Relaxed structures from a DFT study of the Σ7 (321)[-111] symmetric tilt grain boundary in rock-salt ZrN

They can include metastable forms and reference structures, such as a clean host or a free molecule. Learned potentials proposed many of the starting structures, and made any amorphous part.

One form of the boundary (40 N and 40 Zr atoms), relaxed in r2SCAN:
80
Lattice="5.2953 4.9533 0 -2.6477 4.9533 0 0 0 25.5035" pbc="T T T"
N -1.384 5.182 0.321
Zr 2.598 5.177 0.307
N 3.926 6.941 0.917
Zr -0.061 6.956 0.943
Zr -0.043 3.774 1.509
N 3.901 3.767 1.562
Zr -0.065 0.545 2.188
N 1.262 5.526 2.178
N 1.289 2.342 2.736
Zr 2.583 7.311 2.736
N -1.425 4.158 3.369
Zr 2.586 4.109 3.496
N 3.907 5.852 4.022
Zr -0.147 5.913 4.1
Zr -0.102 2.767 4.395
N 1.297 7.669 4.437
N 1.112 4.516 5.314
Zr 2.352 9.403 5.717
N 1.141 1.276 5.761
Zr 2.49 6.291 5.752
N 1.369 7.617 7.105
Zr -0.051 2.589 7.156
Zr -0.079 5.808 7.392
N 3.976 5.787 7.487
Zr 2.743 4.022 8.166
N -1.306 4.051 8.188
N 1.41 2.238 8.783
Zr 2.675 7.217 8.788
Zr 0.06 0.461 9.348
N 1.35 5.444 9.393
Zr 0.065 3.679 10.027
N 1.341 8.636 9.994
Zr 0.041 6.84 10.576
N 4.021 6.852 10.615
N -1.277 5.084 11.224
Zr 2.694 5.094 11.251
N 1.391 3.309 11.848
Zr 2.701 8.269 11.852
Zr 0.042 1.551 12.439
N 1.358 6.501 12.439
Zr 0.05 4.73 13.059
N 4.032 4.724 13.073
N -1.279 2.965 13.669
Zr 2.709 2.951 13.695
N -1.253 6.14 14.313
Zr 2.691 6.132 14.261
N 1.386 4.381 14.93
Zr 2.713 9.362 14.939
Zr 0.065 2.595 15.488
N 1.359 7.565 15.488
N 4.072 5.749 16.121
Zr 0.061 5.798 16.247
N -1.26 4.054 16.774
Zr 2.794 3.993 16.851
Zr 2.749 7.139 17.147
N 1.351 2.238 17.189
N 1.535 5.39 18.065
Zr 0.296 0.504 18.468
Zr 0.158 3.616 18.503
N 1.506 8.631 18.513
N 1.279 2.289 19.857
Zr 2.699 7.318 19.908
Zr 2.727 4.099 20.144
N -1.328 4.12 20.239
Zr -0.095 5.884 20.918
N 3.954 5.856 20.94
Zr -0.027 2.69 21.539
N 1.237 7.669 21.535
N 1.297 4.463 22.144
Zr 2.588 9.446 22.099
N 1.307 1.271 22.746
Zr 2.583 6.228 22.779
Zr 2.607 3.067 23.328
N -1.373 3.055 23.367
Zr -0.047 4.812 24.003
N 3.924 4.823 23.975
Zr -0.053 1.638 24.604
N 1.257 6.597 24.6
N 1.29 3.406 25.191
Zr 2.606 8.356 25.191

One form of the boundary (42 N and 42 Zr atoms), relaxed in r2SCAN:
84
Lattice="5.2953 4.9533 0 -2.6477 4.9533 0 0 0 27.1081" pbc="T T T"
N 1.344 2.373 0.036
Zr 2.661 7.315 0.027
Zr 2.668 4.13 0.646
N -1.328 4.14 0.682
Zr 0.003 5.913 1.261
N 3.98 5.907 1.278
Zr 0.01 2.729 1.885
N 1.346 7.671 1.874
N 1.336 4.495 2.495
Zr 2.663 9.445 2.507
N 1.342 1.305 3.103
Zr 2.659 6.258 3.138
N -1.317 3.076 3.726
Zr 2.673 3.06 3.715
N 3.981 4.831 4.29
Zr -0.028 4.827 4.4
Zr 0.032 1.687 4.924
N 1.278 6.619 4.997
N 1.353 3.449 5.534
Zr 2.598 8.45 5.54
Zr 2.556 5.135 6.112
N -1.261 5.152 6.199
Zr 0.074 7.013 6.818
N 3.862 3.865 7.567
Zr -0.094 0.617 7.772
Zr -0.134 3.856 7.827
N 1.223 5.512 7.756
N 3.928 6.877 8.861
Zr 2.526 5.048 9.322
N -1.423 4.967 9.357
Zr 2.621 8.14 9.933
N 1.243 3.353 9.954
Zr 0.024 1.582 10.565
N 1.343 6.447 10.615
N 3.932 4.704 11.144
Zr -0.049 4.767 11.086
N -1.373 2.949 11.735
Zr 2.64 2.914 11.71
N -1.337 6.127 12.387
Zr 2.636 6.096 12.426
N 1.301 4.352 12.972
Zr 2.61 9.304 12.975
Zr -0.013 2.592 13.581
N 1.304 7.534 13.59
Zr -0.021 5.777 14.2
N 3.975 5.766 14.236
N -1.332 4 14.832
Zr 2.644 3.994 14.815
N 1.302 2.236 15.428
Zr 2.637 7.178 15.439
N 1.312 5.412 16.049
Zr -0.016 0.462 16.061
Zr -0.011 3.648 16.692
N 1.306 8.601 16.657
Zr -0.025 6.847 17.269
N 3.964 6.83 17.28
N -1.333 5.075 17.845
Zr 2.676 5.08 17.954
Zr 2.615 8.219 18.478
N 1.369 3.288 18.551
Zr 0.049 1.456 19.094
N 1.295 6.457 19.088
Zr 0.092 4.771 19.666
N 3.909 4.755 19.753
Zr 2.573 2.894 20.372
N -1.215 6.042 21.121
N 1.425 4.395 21.31
Zr 2.742 9.29 21.326
Zr 2.782 6.05 21.381
N -1.28 3.03 22.415
Zr 0.121 4.858 22.876
N 4.07 4.939 22.911
Zr 0.027 1.766 23.487
N 1.405 6.553 23.508
Zr 2.624 8.325 24.119
N 1.304 3.46 24.169
Zr 2.697 5.139 24.64
N -1.284 5.203 24.698
Zr 0.008 6.993 25.264
N 4.02 6.957 25.289
N 3.984 3.78 25.941
Zr 0.012 3.81 25.98
Zr 0.038 0.602 26.529
N 1.347 5.555 26.526

One form of the boundary (78 N and 78 Zr atoms), relaxed in r2SCAN:
156
Lattice="7.943 0 0 2.6477 9.9067 0 0 0 25.0826" pbc="T T T"
Zr 6.645 9.353 0.246
Zr 1.293 4.41 0.304
N 5.284 4.427 0.263
N 2.659 9.374 0.291
N 5.281 1.23 0.93
N 2.616 6.205 0.911
Zr 6.615 6.211 0.855
Zr 1.344 1.209 0.966
N 2.619 2.981 1.536
Zr 6.585 3.013 1.514
N 7.922 7.983 1.531
Zr 3.933 7.985 1.625
N 7.971 4.703 2.081
Zr 3.93 4.781 2.059
N 5.329 9.735 2.052
Zr 9.327 9.77 2.164
Zr 4.026 1.526 2.727
N 7.898 1.645 2.673
N 5.206 6.598 2.721
Zr 9.218 6.485 2.79
N 5.265 3.342 3.336
Zr 1.21 3.292 3.444
N 2.566 8.215 3.381
Zr 6.482 8.378 3.399
N 2.633 5.123 3.717
Zr 6.567 5.215 3.686
N 5.287 0.223 3.883
N 7.745 6.962 4.771
Zr 6.461 2.044 5.044
Zr 3.858 3.83 5.03
N 7.799 3.794 5.026
Zr 3.735 6.956 4.958
N 5.162 8.609 5.048
Zr 9.123 8.712 4.983
N 2.523 2.087 5.292
Zr 1.378 0.265 5.969
N 2.683 5.18 6.332
Zr 6.574 5.105 6.395
N 2.675 8.292 6.614
Zr 1.238 3.403 6.676
N 5.282 3.353 6.71
Zr 6.513 8.212 6.661
N 7.95 1.614 7.274
Zr 3.918 1.651 7.28
Zr 9.313 6.547 7.317
N 5.262 6.568 7.388
N 5.252 9.725 7.815
Zr 9.263 9.749 7.889
Zr 3.983 4.793 7.996
N 7.984 4.76 8.015
N 2.651 3.004 8.534
Zr 6.61 2.95 8.519
Zr 3.95 7.977 8.453
N 7.933 7.962 8.566
Zr 1.324 1.221 9.123
N 5.277 1.234 9.128
N 2.632 6.217 9.164
Zr 6.654 6.21 9.199
Zr 6.615 9.384 9.714
Zr 1.32 4.417 9.77
N 5.314 4.415 9.797
N 2.651 9.377 9.757
Zr 3.97 2.632 10.39
N 7.953 2.636 10.384
N 5.282 7.625 10.359
Zr 9.257 7.647 10.356
N 2.623 0.884 10.954
Zr 6.612 0.876 10.979
Zr 3.993 5.845 11.009
N 7.974 5.837 11.013
N 2.648 4.069 11.591
Zr 6.608 4.063 11.608
Zr 3.986 9.03 11.626
N 7.942 9.039 11.603
Zr 1.331 2.296 12.231
N 5.327 2.282 12.236
N 2.633 7.279 12.211
Zr 6.637 7.265 12.2
N 7.932 0.533 12.833
Zr 3.945 0.554 12.787
N 5.307 5.48 12.804
Zr 9.298 5.497 12.846
Zr 3.976 3.695 13.397
N 7.975 3.702 13.452
N 5.31 8.677 13.471
Zr 9.246 8.698 13.507
N 2.669 1.923 14.073
Zr 4.006 6.894 14.055
N 7.972 6.925 14.077
Zr 6.658 1.921 14.167
N 5.262 0.172 14.593
Zr 6.661 5.126 14.6
N 2.62 5.204 14.622
Zr 1.264 0.137 14.706
N 2.693 8.261 15.214
N 5.385 3.309 15.262
Zr 1.373 3.422 15.331
Zr 6.565 8.381 15.268
Zr 4.109 1.528 15.94
N 8.024 1.691 15.922
N 5.326 6.565 15.877
Zr 9.38 6.615 15.985
Zr 4.024 4.692 16.227
N 7.958 4.784 16.258
N 5.303 9.684 16.424
N 2.845 2.944 17.312
Zr 1.467 1.195 17.525
Zr 6.855 2.951 17.5
N 5.429 1.297 17.589
N 2.791 6.113 17.568
Zr 6.733 6.077 17.571
Zr 4.13 7.862 17.586
N 8.068 7.819 17.833
Zr 9.213 9.642 18.51
N 7.908 4.727 18.873
Zr 4.017 4.801 18.936
N 7.916 1.614 19.155
Zr 4.078 1.695 19.203
Zr 9.353 6.503 19.217
N 5.308 6.553 19.252
N 2.641 8.292 19.815
Zr 6.673 8.256 19.822
N 5.328 3.339 19.93
Zr 1.277 3.36 19.858
Zr 1.328 0.157 20.43
N 5.338 0.182 20.356
Zr 6.608 5.114 20.538
N 2.606 5.147 20.556
Zr 6.64 1.93 20.995
N 2.658 1.945 21.107
N 7.94 6.903 21.076
Zr 3.981 6.956 21.06
Zr 3.937 3.696 21.74
N 7.958 3.69 21.705
N 5.314 8.673 21.669
Zr 9.267 8.685 21.665
Zr 3.975 0.522 22.255
N 7.939 0.529 22.298
N 5.277 5.492 22.339
Zr 9.271 5.49 22.311
Zr 1.334 2.26 22.897
N 5.309 2.282 22.9
N 2.638 7.271 22.925
Zr 6.621 7.274 22.931
Zr 3.979 9.031 23.521
N 7.968 9.022 23.495
N 2.617 4.07 23.554
Zr 6.597 4.062 23.55
N 2.649 0.868 24.144
Zr 3.983 5.843 24.15
N 7.943 5.837 24.133
Zr 6.604 0.876 24.167
Zr 3.954 2.642 24.742
N 7.958 2.628 24.752
N 5.263 7.624 24.777
Zr 9.26 7.611 24.773

One form of the boundary (40 N and 40 Zr atoms), relaxed in r2SCAN:
80
Lattice="5.2953 4.9533 0 -2.6477 4.9533 0 0 0 26.1751" pbc="T T T"
N -1.336 5.48 0.3
Zr 2.613 5.501 0.306
Zr -0.016 7.255 0.92
N 3.971 7.262 0.881
N 3.937 4.084 1.52
Zr -0.012 4.082 1.552
Zr -0.019 0.909 2.114
N 1.292 5.846 2.139
N 1.329 2.67 2.741
Zr 2.632 7.575 2.71
Zr 2.672 4.415 3.339
N -1.39 4.443 3.383
N 3.921 6.204 3.989
Zr -0.059 6.287 4.019
Zr -0.052 2.944 4.539
N 1.33 7.954 4.513
Zr 2.614 9.664 5.155
N 1.201 1.516 5.797
Zr 2.507 6.648 5.909
N -1.397 3.417 6.14
Zr -0.112 2.278 7.426
Zr -0.278 5.474 7.489
N 1.178 7.111 7.47
N 3.851 5.549 7.716
Zr 2.721 3.755 8.395
N -1.295 3.727 8.714
N 1.354 1.927 9.082
Zr 2.588 6.905 9.105
Zr -0.003 0.142 9.65
N 1.348 5.1 9.712
Zr 0.042 3.376 10.327
N 1.276 8.313 10.272
Zr 0.006 6.514 10.867
N 3.989 6.525 10.928
N -1.301 4.765 11.54
Zr 2.681 4.75 11.55
N 1.357 2.993 12.148
Zr 2.663 7.956 12.145
Zr 0.014 1.238 12.768
N 1.345 6.18 12.771
Zr 0.035 4.406 13.393
N 3.983 4.427 13.387
N -1.324 2.645 13.968
Zr 2.664 2.652 14.007
N -1.289 5.822 14.607
Zr 2.659 5.825 14.64
N 1.356 4.061 15.226
Zr 2.666 8.998 15.201
Zr 0.016 2.331 15.797
N 1.319 7.237 15.829
Zr -0.024 5.492 16.427
N 4.038 5.463 16.471
Zr 2.706 3.62 17.107
N -1.273 3.702 17.077
N 1.317 1.953 17.601
Zr 2.699 6.963 17.627
Zr 0.034 0.242 18.242
N 1.446 8.391 18.884
Zr 0.14 3.258 18.996
N 4.044 6.489 19.227
Zr 2.76 7.629 20.513
N 1.469 2.796 20.557
Zr 2.926 4.433 20.576
N -1.203 4.357 20.804
Zr -0.073 6.152 21.482
N 3.943 6.179 21.802
Zr 0.06 3.002 22.193
N 1.294 7.98 22.17
Zr 2.65 9.764 22.737
N 1.3 4.806 22.8
N 1.372 1.593 23.36
Zr 2.605 6.531 23.415
N -1.342 3.381 24.015
Zr 2.641 3.393 23.955
N 3.948 5.142 24.627
Zr -0.033 5.156 24.637
Zr -0.015 1.95 25.232
N 1.291 6.914 25.236
N 1.303 3.727 25.858
Zr 2.633 8.668 25.855

The cleaved cell (40 N and 40 Zr atoms, net moment 1.7 μB), relaxed in r2SCAN:
80
Lattice="5.2953 4.9533 0 -2.6477 4.9533 0 0 0 38.5035" pbc="T T F"
N 1.174 1.12 6.7
Zr 2.714 9.328 7.23
Zr 0.033 2.475 7.723
N 1.352 7.661 7.818
Zr 0.064 5.966 8.109
N 4.074 5.762 8.326
N -1.318 4.043 8.889
Zr 2.728 4.071 8.962
N 1.385 2.242 9.478
Zr 2.706 7.153 9.515
N 1.332 5.471 10.111
Zr 0.069 0.485 10.191
Zr 0.028 3.709 10.704
N 1.344 8.636 10.752
Zr 0.04 6.859 11.329
N 4.015 6.871 11.369
N -1.261 5.096 12.007
Zr 2.678 5.112 11.998
N 1.366 3.327 12.584
Zr 2.693 8.276 12.607
Zr 0.029 1.564 13.185
N 1.342 6.514 13.182
Zr 0.042 4.741 13.819
N 4.023 4.73 13.823
N -1.291 2.978 14.419
Zr 2.706 2.964 14.454
Zr 2.674 6.143 15.01
N -1.266 6.151 15.057
N 1.377 4.387 15.683
Zr 2.701 9.372 15.703
Zr 0.056 2.607 16.232
N 1.35 7.577 16.242
N 4.06 5.761 16.876
Zr 0.043 5.813 16.994
N -1.274 4.066 17.529
Zr 2.775 4.005 17.592
N 1.332 2.245 17.944
Zr 2.729 7.147 17.898
N 1.527 5.398 18.835
Zr 0.278 0.508 19.217
Zr 0.149 3.621 19.247
N 1.492 8.644 19.266
N 1.267 2.299 20.604
Zr 2.69 7.323 20.66
Zr 2.715 4.108 20.904
N -1.333 4.126 20.979
Zr -0.115 5.897 21.668
N 3.956 5.859 21.678
Zr -0.043 2.693 22.289
N 1.225 7.675 22.277
N 1.286 4.464 22.885
Zr 2.578 9.447 22.856
N 1.287 1.277 23.492
Zr 2.573 6.23 23.511
N -1.385 3.06 24.128
Zr 2.602 3.067 24.079
Zr -0.046 4.825 24.725
N 3.908 4.834 24.732
Zr -0.07 1.641 25.349
N 1.251 6.601 25.355
N 1.28 3.41 25.912
Zr 2.583 8.365 25.952
N -1.389 5.174 26.567
Zr 2.575 5.184 26.57
N 3.928 6.925 27.17
Zr -0.099 6.971 27.194
Zr -0.039 3.731 27.745
N 3.894 3.777 27.792
N 1.251 5.526 28.399
Zr -0.074 0.559 28.517
N 1.234 2.375 29.041
Zr 2.616 7.363 28.964
N -1.346 4.087 29.609
Zr 2.675 4.018 29.714
Zr -0.034 5.829 30.08
N 3.828 5.938 30.283
Zr -0.09 2.855 30.745
N 1.264 7.5 30.782
N 1.225 4.554 31.364
Zr 2.428 6.207 31.803

The cleaved cell (40 N and 40 Zr atoms, net moment 0.7 μB), relaxed in r2SCAN:
80
Lattice="5.2953 4.9533 0 -2.6477 4.9533 0 0 0 38.5035" pbc="T T F"
Zr -0.06 2.534 6.935
Zr -0.054 5.731 7.471
N 3.975 5.882 7.489
N -1.261 3.988 7.99
Zr 2.712 4.168 7.967
N 1.325 2.236 8.573
Zr 2.702 7.235 8.641
Zr 0.043 0.422 9.195
N 1.336 5.423 9.204
Zr 0.05 3.635 9.842
N 3.943 3.691 9.824
N 3.967 6.85 10.444
Zr -0.001 6.859 10.374
Zr 2.647 5.091 11.032
N -1.298 5.08 11.064
N 1.359 3.307 11.698
Zr 2.651 8.281 11.698
Zr -0.006 1.554 12.278
N 1.317 6.502 12.26
Zr 0.002 4.734 12.9
N 3.978 4.73 12.895
N -1.319 2.971 13.496
Zr 2.675 2.953 13.536
N -1.295 6.145 14.137
Zr 2.661 6.142 14.093
N 1.345 4.383 14.757
Zr 2.674 9.364 14.778
Zr 0.019 2.593 15.309
N 1.316 7.567 15.319
N 4.036 5.749 15.967
Zr 0.014 5.806 16.086
N -1.299 4.06 16.611
Zr 2.748 4.001 16.672
N 1.307 2.243 17.023
Zr 2.704 7.15 16.977
N 1.487 5.389 17.896
Zr 0.243 0.508 18.307
Zr 0.115 3.614 18.336
N 1.462 8.637 18.347
N 1.233 2.289 19.686
Zr 2.653 7.316 19.741
Zr 2.683 4.097 19.98
N -1.367 4.117 20.059
Zr -0.145 5.892 20.756
N 3.918 5.86 20.765
Zr -0.065 2.698 21.376
N 1.193 7.676 21.363
Zr 2.548 9.451 21.92
N 1.255 4.464 21.97
N 1.257 1.279 22.581
Zr 2.538 6.224 22.605
N -1.41 3.051 23.213
Zr 2.568 3.068 23.158
Zr -0.085 4.825 23.827
N 3.894 4.826 23.806
Zr -0.082 1.63 24.439
N 1.232 6.591 24.418
N 1.23 3.399 25.046
Zr 2.554 8.359 25.047
Zr 2.553 5.172 25.649
N -1.418 5.176 25.668
Zr -0.071 6.942 26.234
N 3.902 6.958 26.213
Zr -0.082 3.765 26.907
N 3.888 3.764 26.876
Zr -0.118 0.617 27.504
N 1.229 5.524 27.499
Zr 2.581 7.264 28.039
N 1.196 2.358 28.141
Zr 2.557 4.054 28.711
N -1.424 4.092 28.778
Zr -0.133 5.911 29.379
N 3.845 5.881 29.373
N 1.284 7.584 29.883
Zr 0.005 2.763 30.275
N 1.247 4.538 30.394
Zr 2.675 9.39 30.539
N 1.115 1.185 30.907
Zr 2.475 6.287 30.976
N 3.649 7.878 31.568
